Relaxed structures from a DFT study of these cases:
- H2O adsorbed on a full inhibitor layer of CF3COOH (bound by CF3COOH + OH* → C2O2F3* + H2O; 4.2 per nm²) on amorphous HfO2 with 6.7 OH per nm²
- the reaction C2F3O2* + H2O → CF3COOH + OH* at a full inhibitor layer of CF3COOH (bound by CF3COOH + OH* → C2O2F3* + H2O; 4.2 per nm²) on amorphous HfO2 with 6.7 OH per nm²

They can include metastable forms and reference structures, such as a clean host or a free molecule. Learned potentials proposed many of the starting structures, and made any amorphous part.

A slab (C10F15H11Hf28O69), relaxed in r2SCAN+rVV10 with the first 49 atoms held:
133
Lattice="11.0452 0 0 -0.3012 10.8186 0 0 0 30" pbc="T T F"
H 3.936 6.808 6
O 4.147 7.473 6.655
H 0.503 1.544 7.021
H 2.618 3.776 7.005
O 1.034 0.885 7.479
O 1.971 3.436 7.627
H 6.892 8.544 7.691
O 1.544 9.102 7.87
O 9.528 8.735 8.066
Hf 3.057 7.979 8.209
H 4.377 10.627 8.22
O 2.018 6.307 8.3
O 4.565 9.685 8.312
O 6.901 8.257 8.61
Hf -0.088 9.996 8.559
O 10.165 4.413 8.75
Hf 2.333 1.742 8.914
O 4.261 1.958 8.916
Hf 1.026 4.792 8.981
H 6.879 6.044 8.958
O 9.872 0.572 9.287
O 6.962 5.309 9.578
O 7.571 2.533 9.751
Hf 8.725 8.243 9.782
O 1.72 0.124 9.932
Hf 5.617 9.168 10.042
O 1.548 3.061 10.13
Hf 8.717 4.309 10.109
O 3.958 7.954 10.117
Hf 5.618 2.347 10.356
O 9.403 6.454 10.389
O 10.53 9.066 10.431
O 5.564 0.263 10.567
Hf 8.797 1.012 10.78
O 7.66 9.826 10.836
O 0.983 5.385 10.872
O 5.046 4.194 10.951
O 6.887 7.56 10.973
O 9.74 2.813 11.216
Hf 6.206 5.764 11.69
O 1.466 8.172 11.661
Hf 0.733 10.249 11.7
Hf -0.152 6.857 11.828
Hf 0.517 3.438 11.92
O 7.726 4.499 11.956
O 4.279 2.079 12.061
O 6.846 1.814 12.203
Hf 3.387 7.977 12.179
O 5.192 9.052 12.168
O 10.002 0.195 12.227
O 1.041 1.493 12.355
O 4.173 6.131 12.369
O 10.267 5.058 12.579
O 2.832 10.174 12.583
Hf 5.199 0.313 12.681
Hf 4.022 3.96 12.761
O 9.381 8.121 12.753
Hf 7.363 8.705 12.779
O 2.076 4.087 13.232
O 6.821 6.843 13.436
Hf 7.468 3.172 13.577
O 5.785 4.348 13.565
O 0.428 9.905 13.684
O 6.635 10.442 13.653
O 0.377 6.871 13.922
Hf 10.766 1.061 13.986
O -0.052 3.149 14.052
O 8.822 1.722 14.162
O 2.897 8.079 14.229
O 4.373 0.24 14.649
Hf 10.274 5.14 14.554
Hf 2.238 10.03 14.649
Hf 10.081 8.595 14.707
O 3.847 3.139 14.81
O 8.318 4.705 14.765
O 7.917 8.692 14.883
O 1.695 1.155 15.04
O 6.468 1.982 15.039
H 5.789 4.831 15.02
Hf 1.788 3.2 15.118
Hf 7.949 0.266 15.293
O 9.595 10.513 15.267
Hf 7.448 6.644 15.362
Hf 1.734 6.94 15.547
H 5.348 8.71 15.459
O 9.492 6.8 15.574
O 0.911 4.986 15.715
H 4.7 7.295 15.701
O 5.53 7.827 15.803
O 0.814 8.705 15.814
Hf 4.741 1.747 15.948
O 5.985 5.226 15.937
O 3.492 6.062 15.953
O 10.731 2.201 16.363
O 3.093 9.445 16.672
O 6.265 0.128 16.852
O 8.587 1.77 16.912
C 9.701 2.329 17.049
O 2.879 3.281 17.029
Hf 4.376 4.893 17.196
O 7.856 9.998 17.408
O 3.626 0.679 17.521
O 5.433 3.05 17.49
H 6.398 3.11 17.513
O 7.457 6.852 17.564
C 3.094 10.269 17.61
F 9.466 4.591 17.661
O 1.408 6.793 17.731
C 6.78 10.489 17.737
H 2.445 3.002 17.846
C 9.777 3.379 18.182
O 5.638 5.924 18.522
C 6.759 6.508 18.527
F -0.031 3.465 18.689
O 2.982 5.502 18.697
C 1.891 6.137 18.665
F 1.365 9.566 19.023
C 2.694 9.717 18.997
F 8.927 3.13 19.173
F 3.263 8.522 19.201
C 6.409 10.59 19.226
F 5.936 0.829 19.461
F 5.73 9.478 19.57
F 10.823 6.241 19.754
C 7.348 6.758 19.938
F 8.191 7.784 19.936
C 1.082 6.113 19.99
F 3.045 10.531 19.987
F 7.495 10.674 19.978
F 8.017 5.651 20.303
F 1.288 4.972 20.652
F 6.391 6.982 20.835
F 1.47 7.125 20.776

A slab (C10F15H11Hf28O69), relaxed in r2SCAN+rVV10 with the first 49 atoms held:
133
Lattice="11.0452 0 0 -0.3012 10.8186 0 0 0 30" pbc="T T F"
H 3.936 6.808 6
O 4.147 7.473 6.655
H 0.503 1.544 7.021
H 2.618 3.776 7.005
O 1.034 0.885 7.479
O 1.971 3.436 7.627
H 6.892 8.544 7.691
O 1.544 9.102 7.87
O 9.528 8.735 8.066
Hf 3.057 7.979 8.209
H 4.377 10.627 8.22
O 2.018 6.307 8.3
O 4.565 9.685 8.312
O 6.901 8.257 8.61
Hf -0.088 9.996 8.559
O 10.165 4.413 8.75
Hf 2.333 1.742 8.914
O 4.261 1.958 8.916
Hf 1.026 4.792 8.981
H 6.879 6.044 8.958
O 9.872 0.572 9.287
O 6.962 5.309 9.578
O 7.571 2.533 9.751
Hf 8.725 8.243 9.782
O 1.72 0.124 9.932
Hf 5.617 9.168 10.042
O 1.548 3.061 10.13
Hf 8.717 4.309 10.109
O 3.958 7.954 10.117
Hf 5.618 2.347 10.356
O 9.403 6.454 10.389
O 10.53 9.066 10.431
O 5.564 0.263 10.567
Hf 8.797 1.012 10.78
O 7.66 9.826 10.836
O 0.983 5.385 10.872
O 5.046 4.194 10.951
O 6.887 7.56 10.973
O 9.74 2.813 11.216
Hf 6.206 5.764 11.69
O 1.466 8.172 11.661
Hf 0.733 10.249 11.7
Hf -0.152 6.857 11.828
Hf 0.517 3.438 11.92
O 7.726 4.499 11.956
O 4.279 2.079 12.061
O 6.846 1.814 12.203
Hf 3.387 7.977 12.179
O 5.192 9.052 12.168
O 10.007 0.197 12.226
O 1.046 1.494 12.362
O 4.173 6.134 12.354
O 10.26 5.051 12.567
O 2.83 10.168 12.588
Hf 5.192 0.316 12.691
Hf 4.013 3.967 12.757
O 9.375 8.111 12.779
Hf 7.351 8.707 12.788
O 2.06 4.126 13.227
O 6.788 6.852 13.458
Hf 7.441 3.172 13.567
O 5.772 4.373 13.58
O 6.66 10.45 13.635
O 0.426 9.905 13.687
O 0.394 6.846 13.911
Hf 10.766 1.06 13.989
O -0.043 3.14 14.055
O 8.821 1.743 14.164
O 2.907 8.063 14.236
Hf 10.297 5.119 14.541
O 4.365 0.244 14.652
O 3.818 3.064 14.702
Hf 10.095 8.603 14.721
Hf 2.245 10.016 14.657
O 8.325 4.701 14.781
O 7.878 8.645 14.914
O 6.447 1.964 14.985
O 1.678 1.153 15.063
Hf 1.807 3.209 15.11
H 5.69 5.028 15.071
Hf 7.918 0.298 15.283
Hf 7.536 6.606 15.321
O 9.56 10.507 15.253
Hf 1.757 6.908 15.522
O 9.547 6.785 15.586
O 0.877 4.956 15.736
O 0.829 8.699 15.796
Hf 4.706 1.774 15.927
O 5.924 5.458 15.954
O 3.373 5.847 15.992
O 10.701 2.213 16.4
O 3.065 9.503 16.721
O 6.257 0.204 16.875
O 8.528 1.86 16.887
C 9.658 2.386 17.049
O 2.988 3.226 16.995
H 6.546 3.267 17.026
O 5.613 3.168 17.26
Hf 4.39 4.938 17.322
O 7.326 7.173 17.435
O 7.863 10.115 17.452
O 3.658 0.736 17.561
C 3.097 10.33 17.648
F 9.258 4.626 17.694
O 1.322 6.871 17.689
H 2.658 2.838 17.816
C 6.787 10.619 17.762
C 9.712 3.444 18.18
O 5.641 6.161 18.539
C 6.729 6.783 18.452
F -0.087 3.642 18.619
O 2.959 5.743 18.745
C 1.836 6.3 18.658
C 2.705 9.799 19.045
F 1.379 9.629 19.08
F 8.944 3.116 19.221
C 6.431 10.79 19.248
F 3.291 8.617 19.275
O 4.3 3.735 19.384
F 5.967 1.056 19.452
H 5.036 3.141 19.566
F 10.762 6.419 19.75
F 5.733 9.713 19.65
C 7.421 7.025 19.818
F 8.294 8.02 19.768
F 7.818 0.079 19.997
C 1.017 6.276 19.977
F 3.045 10.638 20.022
F 8.069 5.892 20.148
H 4.068 4.223 20.181
F 1.213 5.117 20.627
F 1.418 7.264 20.79
F 6.527 7.276 20.777

A slab (C10F15H9Hf28O68), relaxed in r2SCAN+rVV10 with the first 49 atoms held:
130
Lattice="11.0452 0 0 -0.3012 10.8186 0 0 0 30" pbc="T T F"
H 3.936 6.808 6
O 4.147 7.473 6.655
H 0.503 1.544 7.021
H 2.618 3.776 7.005
O 1.034 0.885 7.479
O 1.971 3.436 7.627
H 6.892 8.544 7.691
O 1.544 9.102 7.87
O 9.528 8.735 8.066
Hf 3.057 7.979 8.209
H 4.377 10.627 8.22
O 2.018 6.307 8.3
O 4.565 9.685 8.312
O 6.901 8.257 8.61
Hf -0.088 9.996 8.559
O 10.165 4.413 8.75
Hf 2.333 1.742 8.914
O 4.261 1.958 8.916
Hf 1.026 4.792 8.981
H 6.879 6.044 8.958
O 9.872 0.572 9.287
O 6.962 5.309 9.578
O 7.571 2.533 9.751
Hf 8.725 8.243 9.782
O 1.72 0.124 9.932
Hf 5.617 9.168 10.042
O 1.548 3.061 10.13
Hf 8.717 4.309 10.109
O 3.958 7.954 10.117
Hf 5.618 2.347 10.356
O 9.403 6.454 10.389
O 10.53 9.066 10.431
O 5.564 0.263 10.567
Hf 8.797 1.012 10.78
O 7.66 9.826 10.836
O 0.983 5.385 10.872
O 5.046 4.194 10.951
O 6.887 7.56 10.973
O 9.74 2.813 11.216
Hf 6.206 5.764 11.69
O 1.466 8.172 11.661
Hf 0.733 10.249 11.7
Hf -0.152 6.857 11.828
Hf 0.517 3.438 11.92
O 7.726 4.499 11.956
O 4.279 2.079 12.061
O 6.846 1.814 12.203
Hf 3.387 7.977 12.179
O 5.192 9.052 12.168
O 10.003 0.195 12.228
O 1.042 1.491 12.357
O 4.172 6.132 12.354
O 10.265 5.052 12.567
O 2.833 10.173 12.585
Hf 5.191 0.314 12.689
Hf 4.018 3.965 12.761
O 9.375 8.11 12.778
Hf 7.351 8.711 12.788
O 2.069 4.105 13.229
O 6.785 6.856 13.455
Hf 7.452 3.165 13.57
O 5.783 4.37 13.569
O 6.654 10.454 13.642
O 0.428 9.903 13.688
O 0.394 6.847 13.912
Hf 10.769 1.06 13.991
O -0.042 3.143 14.051
O 8.823 1.74 14.166
O 2.89 8.071 14.222
Hf 10.301 5.118 14.541
O 4.366 0.257 14.649
Hf 10.092 8.606 14.721
Hf 2.251 10.021 14.653
O 3.847 3.1 14.756
O 8.335 4.704 14.761
O 7.882 8.646 14.908
O 1.689 1.157 15.044
O 6.456 1.986 15.021
H 5.757 4.97 14.972
Hf 1.808 3.209 15.114
Hf 7.92 0.296 15.293
Hf 7.543 6.606 15.314
O 9.561 10.506 15.251
Hf 1.744 6.918 15.514
O 9.55 6.786 15.589
O 0.875 4.955 15.742
O 3.388 5.839 15.826
O 0.821 8.7 15.808
O 5.96 5.39 15.884
Hf 4.719 1.755 15.955
O 10.719 2.184 16.367
O 3.1 9.443 16.681
O 6.261 0.196 16.877
O 8.556 1.837 16.898
C 9.688 2.36 17.038
O 2.957 3.21 17.006
Hf 4.38 4.925 17.147
O 5.5 3.129 17.407
H 6.465 3.174 17.383
O 7.253 7.155 17.405
O 7.862 10.086 17.426
O 3.634 0.674 17.536
C 3.108 10.261 17.62
F 9.359 4.612 17.661
O 1.45 6.811 17.708
H 2.567 2.885 17.827
C 6.786 10.575 17.758
C 9.777 3.42 18.161
C 6.667 6.711 18.409
O 5.584 6.075 18.461
F -0.01 3.583 18.587
C 1.914 6.138 18.638
O 2.994 5.484 18.665
F 1.398 9.529 19.04
C 2.724 9.705 19.009
F 9.009 3.126 19.205
F 3.315 8.52 19.214
C 6.42 10.69 19.247
F 5.945 0.928 19.476
F 5.741 9.579 19.6
F 10.85 6.282 19.73
C 7.367 6.901 19.779
F 8.234 7.904 19.751
C 1.105 6.117 19.963
F 3.062 10.526 19.997
F 7.506 10.779 19.999
F 8.029 5.762 20.05
F 1.283 4.964 20.612
F 1.521 7.109 20.76
F 6.484 7.11 20.751

A slab (C8F12H10Hf28O67), relaxed in r2SCAN+rVV10 with the first 49 atoms held:
125
Lattice="11.0452 0 0 -0.3012 10.8186 0 0 0 30" pbc="T T F"
H 3.936 6.808 6
O 4.147 7.473 6.655
H 0.503 1.544 7.021
H 2.618 3.776 7.005
O 1.034 0.885 7.479
O 1.971 3.436 7.627
H 6.892 8.544 7.691
O 1.544 9.102 7.87
O 9.528 8.735 8.066
Hf 3.057 7.979 8.209
H 4.377 10.627 8.22
O 2.018 6.307 8.3
O 4.565 9.685 8.312
O 6.901 8.257 8.61
Hf -0.088 9.996 8.559
O 10.165 4.413 8.75
Hf 2.333 1.742 8.914
O 4.261 1.958 8.916
Hf 1.026 4.792 8.981
H 6.879 6.044 8.958
O 9.872 0.572 9.287
O 6.962 5.309 9.578
O 7.571 2.533 9.751
Hf 8.725 8.243 9.782
O 1.72 0.124 9.932
Hf 5.617 9.168 10.042
O 1.548 3.061 10.13
Hf 8.717 4.309 10.109
O 3.958 7.954 10.117
Hf 5.618 2.347 10.356
O 9.403 6.454 10.389
O 10.53 9.066 10.431
O 5.564 0.263 10.567
Hf 8.797 1.012 10.78
O 7.66 9.826 10.836
O 0.983 5.385 10.872
O 5.046 4.194 10.951
O 6.887 7.56 10.973
O 9.74 2.813 11.216
Hf 6.206 5.764 11.69
O 1.466 8.172 11.661
Hf 0.733 10.249 11.7
Hf -0.152 6.857 11.828
Hf 0.517 3.438 11.92
O 7.726 4.499 11.956
O 4.279 2.079 12.061
O 6.846 1.814 12.203
Hf 3.387 7.977 12.179
O 5.192 9.052 12.168
O 9.99 0.194 12.235
O 1.032 1.487 12.361
O 4.181 6.138 12.36
O 10.276 5.054 12.574
O 2.836 10.178 12.586
Hf 5.171 0.315 12.7
Hf 4.029 3.969 12.772
O 9.374 8.107 12.787
Hf 7.362 8.737 12.773
O 2.075 4.111 13.216
O 6.812 6.848 13.402
Hf 7.433 3.163 13.571
O 5.786 4.398 13.609
O 6.651 10.457 13.648
O 0.425 9.9 13.689
O 0.396 6.851 13.928
Hf 10.761 1.055 14
O -0.034 3.141 14.058
O 8.816 1.749 14.188
O 2.894 8.077 14.221
Hf 10.344 5.12 14.549
O 4.361 0.278 14.665
O 3.839 3.063 14.711
O 8.361 4.705 14.713
Hf 10.105 8.594 14.736
Hf 2.254 10.023 14.66
O 7.858 8.597 14.911
O 1.676 1.143 15.048
O 6.457 2.001 15.043
Hf 1.831 3.192 15.105
H 5.743 5.091 15.173
Hf 7.559 6.558 15.19
O 9.531 10.486 15.242
Hf 7.899 0.311 15.304
O 9.539 6.773 15.618
Hf 1.782 6.918 15.556
O 0.93 4.954 15.731
O 0.824 8.704 15.813
Hf 4.71 1.795 15.986
O 6.02 5.538 16.034
O 3.439 5.933 15.959
O 10.708 2.152 16.364
O 3.088 9.456 16.696
O 6.246 0.217 16.891
O 8.562 1.768 16.941
O 2.981 3.192 16.981
C 9.686 2.316 17.051
O 5.494 3.197 17.413
Hf 4.389 5.027 17.353
O 7.783 9.969 17.403
H 6.457 3.241 17.457
O 3.634 0.685 17.555
F 9.444 4.594 17.556
C 3.078 10.277 17.631
O 1.343 6.811 17.718
H 2.567 2.847 17.783
C 6.731 10.502 17.752
C 9.778 3.412 18.135
F -0.022 3.533 18.608
C 1.71 6.071 18.648
O 5.315 6.203 18.583
O 2.721 5.328 18.707
F 1.278 9.655 18.987
C 2.612 9.747 19.007
F 8.95 3.213 19.155
F 3.119 8.53 19.244
C 6.357 10.572 19.242
H 5.082 6.685 19.376
F 5.993 0.875 19.518
F 5.567 9.523 19.54
F 10.585 6.203 19.629
C 0.836 6.116 19.931
F 7.439 10.513 20.005
F 2.961 10.554 20.006
F 1.025 5.039 20.694
F 1.167 7.196 20.656

A slab (C8F12H10Hf28O67), relaxed in r2SCAN+rVV10 with the first 49 atoms held:
125
Lattice="11.0452 0 0 -0.3012 10.8186 0 0 0 30" pbc="T T F"
H 3.936 6.808 6
O 4.146 7.474 6.655
H 0.503 1.544 7.021
H 2.618 3.776 7.005
O 1.034 0.885 7.479
O 1.971 3.436 7.627
H 6.892 8.544 7.691
O 1.544 9.102 7.87
O 9.528 8.735 8.066
Hf 3.057 7.979 8.209
H 4.377 10.627 8.22
O 2.018 6.307 8.3
O 4.565 9.685 8.312
O 6.901 8.256 8.61
Hf -0.088 9.996 8.558
O 10.165 4.413 8.75
Hf 2.333 1.742 8.914
O 4.261 1.958 8.916
Hf 1.026 4.792 8.981
H 6.879 6.044 8.958
O 9.872 0.572 9.287
O 6.962 5.309 9.578
O 7.57 2.533 9.751
Hf 8.725 8.243 9.782
O 1.72 0.124 9.932
Hf 5.617 9.168 10.042
O 1.548 3.061 10.13
Hf 8.717 4.309 10.109
O 3.958 7.954 10.117
Hf 5.618 2.347 10.356
O 9.403 6.454 10.39
O 10.53 9.066 10.431
O 5.564 0.263 10.567
Hf 8.797 1.012 10.78
O 7.66 9.826 10.836
O 0.983 5.385 10.872
O 5.046 4.194 10.951
O 6.887 7.56 10.973
O 9.74 2.813 11.216
Hf 6.206 5.764 11.69
O 1.466 8.172 11.661
Hf 0.732 10.249 11.7
Hf -0.152 6.857 11.828
Hf 0.517 3.438 11.92
O 7.726 4.499 11.956
O 4.279 2.08 12.061
O 6.846 1.814 12.203
Hf 3.387 7.977 12.179
O 5.192 9.052 12.168
O 9.997 0.194 12.231
O 4.163 6.136 12.348
O 1.033 1.491 12.369
O 10.272 5.057 12.593
O 2.833 10.184 12.588
Hf 5.179 0.322 12.697
Hf 4.038 3.978 12.772
O 9.371 8.096 12.779
Hf 7.347 8.718 12.781
O 2.071 4.112 13.213
O 6.737 6.858 13.415
Hf 7.417 3.182 13.569
O 5.791 4.397 13.594
O 0.423 9.897 13.691
O 6.652 10.445 13.657
O 0.4 6.851 13.935
Hf 10.753 1.049 13.999
O -0.035 3.139 14.069
O 8.817 1.749 14.185
O 2.908 8.087 14.222
Hf 10.345 5.116 14.566
O 4.36 0.295 14.663
O 3.824 3.048 14.688
Hf 10.096 8.578 14.726
Hf 2.255 10.039 14.653
O 8.346 4.678 14.767
O 7.873 8.557 14.897
O 6.463 1.988 15.025
O 1.671 1.136 15.059
Hf 1.833 3.184 15.087
Hf 7.531 6.533 15.202
O 9.522 10.475 15.237
Hf 7.896 0.324 15.299
Hf 1.813 6.937 15.545
O 9.513 6.759 15.605
O 0.979 4.971 15.714
O 0.827 8.684 15.809
Hf 4.722 1.82 15.969
O 3.553 6.052 16.02
O 10.713 2.154 16.377
O 3.07 9.507 16.7
O 6.313 6.082 16.759
O 6.244 0.257 16.897
O 8.566 1.767 16.948
O 3.024 3.235 16.979
C 9.69 2.313 17.063
O 5.568 3.346 17.242
H 6.531 3.406 17.237
Hf 4.36 5.065 17.422
O 7.751 9.955 17.4
O 3.651 0.733 17.559
F 9.477 4.593 17.568
H 6.439 6.467 17.646
C 3.077 10.329 17.634
O 1.33 6.824 17.711
H 2.588 2.903 17.774
C 6.721 10.526 17.753
C 9.782 3.404 18.151
F -0.022 3.506 18.642
C 1.65 6.059 18.634
O 2.625 5.266 18.692
O 5.125 6.071 18.945
F 1.275 9.718 18.994
C 2.611 9.801 19.011
F 8.938 3.22 19.159
F 3.11 8.581 19.244
C 6.362 10.625 19.246
F 5.994 0.929 19.507
F 10.526 6.235 19.609
F 5.583 9.577 19.573
H 4.703 6.34 19.762
C 0.775 6.137 19.914
F 2.967 10.605 20.01
F 7.453 10.589 19.999
F 1.122 7.228 20.615
F 0.95 5.075 20.701

A slab (C10F15H9Hf28O68), relaxed in r2SCAN+rVV10 with the first 49 atoms held:
130
Lattice="11.0452 0 0 -0.3012 10.8186 0 0 0 30" pbc="T T F"
H 3.936 6.808 6
O 4.147 7.473 6.655
H 0.503 1.544 7.021
H 2.618 3.776 7.005
O 1.034 0.885 7.479
O 1.971 3.436 7.627
H 6.892 8.544 7.691
O 1.544 9.102 7.87
O 9.528 8.735 8.066
Hf 3.057 7.979 8.209
H 4.377 10.627 8.22
O 2.018 6.307 8.3
O 4.565 9.685 8.312
O 6.901 8.257 8.61
Hf -0.088 9.996 8.559
O 10.165 4.413 8.75
Hf 2.333 1.742 8.914
O 4.261 1.958 8.916
Hf 1.026 4.792 8.981
H 6.879 6.044 8.958
O 9.872 0.572 9.287
O 6.962 5.309 9.578
O 7.571 2.533 9.751
Hf 8.725 8.243 9.782
O 1.72 0.124 9.932
Hf 5.617 9.168 10.042
O 1.548 3.061 10.13
Hf 8.717 4.309 10.109
O 3.958 7.954 10.117
Hf 5.618 2.347 10.356
O 9.403 6.454 10.389
O 10.53 9.066 10.431
O 5.564 0.263 10.567
Hf 8.797 1.012 10.78
O 7.66 9.826 10.836
O 0.983 5.385 10.872
O 5.046 4.194 10.951
O 6.887 7.56 10.973
O 9.74 2.813 11.216
Hf 6.206 5.764 11.69
O 1.466 8.172 11.661
Hf 0.733 10.249 11.7
Hf -0.152 6.857 11.828
Hf 0.517 3.438 11.92
O 7.726 4.499 11.956
O 4.279 2.079 12.061
O 6.846 1.814 12.203
Hf 3.387 7.977 12.179
O 5.192 9.052 12.168
O 10.002 0.194 12.225
O 1.042 1.491 12.36
O 4.172 6.132 12.356
O 10.267 5.05 12.57
O 2.826 10.175 12.582
Hf 5.189 0.314 12.693
Hf 4.018 3.964 12.76
O 9.373 8.112 12.779
Hf 7.35 8.708 12.791
O 2.067 4.1 13.219
O 6.792 6.851 13.46
Hf 7.45 3.162 13.573
O 5.783 4.37 13.569
O 6.651 10.449 13.645
O 0.422 9.905 13.687
O 0.392 6.859 13.906
Hf 10.757 1.057 13.979
O -0.047 3.136 14.063
O 8.818 1.735 14.174
O 2.896 8.086 14.222
Hf 10.312 5.119 14.541
O 4.343 0.259 14.645
O 3.837 3.093 14.748
Hf 10.092 8.605 14.724
Hf 2.239 10.024 14.657
O 8.347 4.691 14.783
O 7.886 8.646 14.915
O 6.439 1.976 15
H 5.753 4.973 14.978
O 1.638 1.162 15.081
Hf 1.808 3.209 15.11
Hf 7.92 0.284 15.302
Hf 7.548 6.598 15.323
O 9.566 10.513 15.265
Hf 1.758 6.925 15.509
O 9.556 6.78 15.595
O 0.915 4.976 15.703
O 3.414 5.876 15.845
O 0.82 8.703 15.804
O 5.965 5.388 15.889
Hf 4.718 1.755 15.953
O 10.611 2.372 16.498
O 3.082 9.449 16.702
O 6.224 0.171 16.851
O 8.46 1.818 16.887
C 9.507 2.497 17.044
O 2.939 3.241 17.003
Hf 4.388 4.937 17.163
O 5.473 3.123 17.405
H 6.439 3.182 17.421
O 7.27 7.147 17.413
O 7.822 10.079 17.441
O 3.601 0.692 17.531
C 3.059 10.282 17.627
O 1.445 6.818 17.693
C 6.736 10.561 17.749
H 2.562 2.898 17.823
F 10.202 4.629 17.895
F 8.089 4.182 17.978
C 9.331 3.636 18.083
C 6.691 6.711 18.425
O 5.623 6.052 18.486
C 1.92 6.167 18.631
O 3.006 5.523 18.669
F 1.278 9.626 19.001
C 2.608 9.765 19.015
C 6.334 10.686 19.228
F 9.464 3.176 19.326
F 3.151 8.568 19.279
F 5.881 0.945 19.437
F 5.612 9.593 19.557
F 8.177 8.034 19.733
C 7.377 6.977 19.794
C 1.11 6.105 19.95
F -0.03 6.777 19.863
F 2.935 10.603 19.994
F 7.397 10.745 20.013
F 8.115 5.902 20.116
F 0.832 4.821 20.234
F 6.474 7.163 20.753
F 1.83 6.605 20.958

A slab (C8F12H10Hf28O67), relaxed in r2SCAN+rVV10 with the first 49 atoms held:
125
Lattice="11.0452 0 0 -0.3012 10.8186 0 0 0 30" pbc="T T F"
H 3.936 6.808 6
O 4.146 7.474 6.655
H 0.503 1.544 7.021
H 2.618 3.776 7.005
O 1.034 0.885 7.479
O 1.971 3.436 7.627
H 6.892 8.544 7.691
O 1.544 9.102 7.87
O 9.528 8.735 8.066
Hf 3.057 7.979 8.209
H 4.377 10.627 8.22
O 2.018 6.307 8.3
O 4.565 9.685 8.312
O 6.901 8.256 8.61
Hf -0.088 9.996 8.558
O 10.165 4.413 8.75
Hf 2.333 1.742 8.914
O 4.261 1.958 8.916
Hf 1.026 4.792 8.981
H 6.879 6.044 8.958
O 9.872 0.572 9.287
O 6.962 5.309 9.578
O 7.57 2.533 9.751
Hf 8.725 8.243 9.782
O 1.72 0.124 9.932
Hf 5.617 9.168 10.042
O 1.548 3.061 10.13
Hf 8.717 4.309 10.109
O 3.958 7.954 10.117
Hf 5.618 2.347 10.356
O 9.403 6.454 10.39
O 10.53 9.066 10.431
O 5.564 0.263 10.567
Hf 8.797 1.012 10.78
O 7.66 9.826 10.836
O 0.983 5.385 10.872
O 5.046 4.194 10.951
O 6.887 7.56 10.973
O 9.74 2.813 11.216
Hf 6.206 5.764 11.69
O 1.466 8.172 11.661
Hf 0.732 10.249 11.7
Hf -0.152 6.857 11.828
Hf 0.517 3.438 11.92
O 7.726 4.499 11.956
O 4.279 2.08 12.061
O 6.846 1.814 12.203
Hf 3.387 7.977 12.179
O 5.192 9.052 12.168
O 9.974 0.179 12.242
O 1.019 1.479 12.338
O 4.181 6.132 12.369
O 10.278 5.048 12.584
O 2.835 10.193 12.577
Hf 5.152 0.307 12.674
Hf 3.982 3.958 12.78
O 9.368 8.109 12.772
Hf 7.36 8.714 12.759
O 2.042 4.077 13.2
O 6.791 6.872 13.454
Hf 7.46 3.175 13.571
O 5.782 4.337 13.598
O 6.646 10.458 13.57
O 0.43 9.895 13.674
O 0.389 6.896 13.904
Hf 10.778 1.054 13.955
O -0.063 3.123 14.137
O 8.833 1.735 14.208
O 2.921 8.1 14.206
Hf 10.342 5.13 14.556
O 4.389 0.284 14.66
Hf 10.128 8.609 14.716
Hf 2.257 10.051 14.663
O 3.816 3.086 14.763
O 8.354 4.726 14.752
O 7.904 8.719 14.906
O 1.658 1.102 15.036
H 5.802 4.968 14.997
O 6.532 1.946 15.105
Hf 7.928 0.229 15.194
Hf 1.747 3.177 15.3
Hf 7.561 6.627 15.296
O 9.603 10.533 15.307
Hf 1.814 6.955 15.519
O 9.558 6.805 15.601
O 0.975 5.073 15.677
O 0.845 8.725 15.804
Hf 4.74 1.821 15.943
O 6.026 5.404 15.898
O 3.498 5.967 15.914
O 3.113 9.482 16.678
O 0.534 2.758 16.876
O 6.209 10.669 16.935
H 0.285 1.868 17.135
O 3.135 3.27 17.07
H 6.579 3.309 17.188
Hf 4.456 4.986 17.205
O 7.251 7.298 17.347
O 8.357 0.976 17.35
O 5.638 3.179 17.355
O 3.873 0.669 17.555
C 3.302 10.262 17.626
C 7.345 0.375 17.748
O 1.534 6.885 17.71
H 2.564 3.022 17.813
C 6.739 6.838 18.386
O 5.71 6.129 18.498
O 3.07 5.57 18.706
C 1.997 6.236 18.656
C 3.096 9.67 19.04
F 3.756 8.506 19.158
F 1.789 9.425 19.212
C 7.075 0.251 19.261
F 6.147 9.916 19.523
F 8.356 8.108 19.596
F 6.291 1.259 19.659
C 7.492 7.104 19.714
F 0.052 6.9 19.865
F 8.206 0.291 19.952
F 8.176 5.986 20.014
C 1.189 6.225 19.976
F 3.496 10.492 19.999
F 0.904 4.96 20.314
F 6.65 7.365 20.708
F 1.917 6.768 20.959
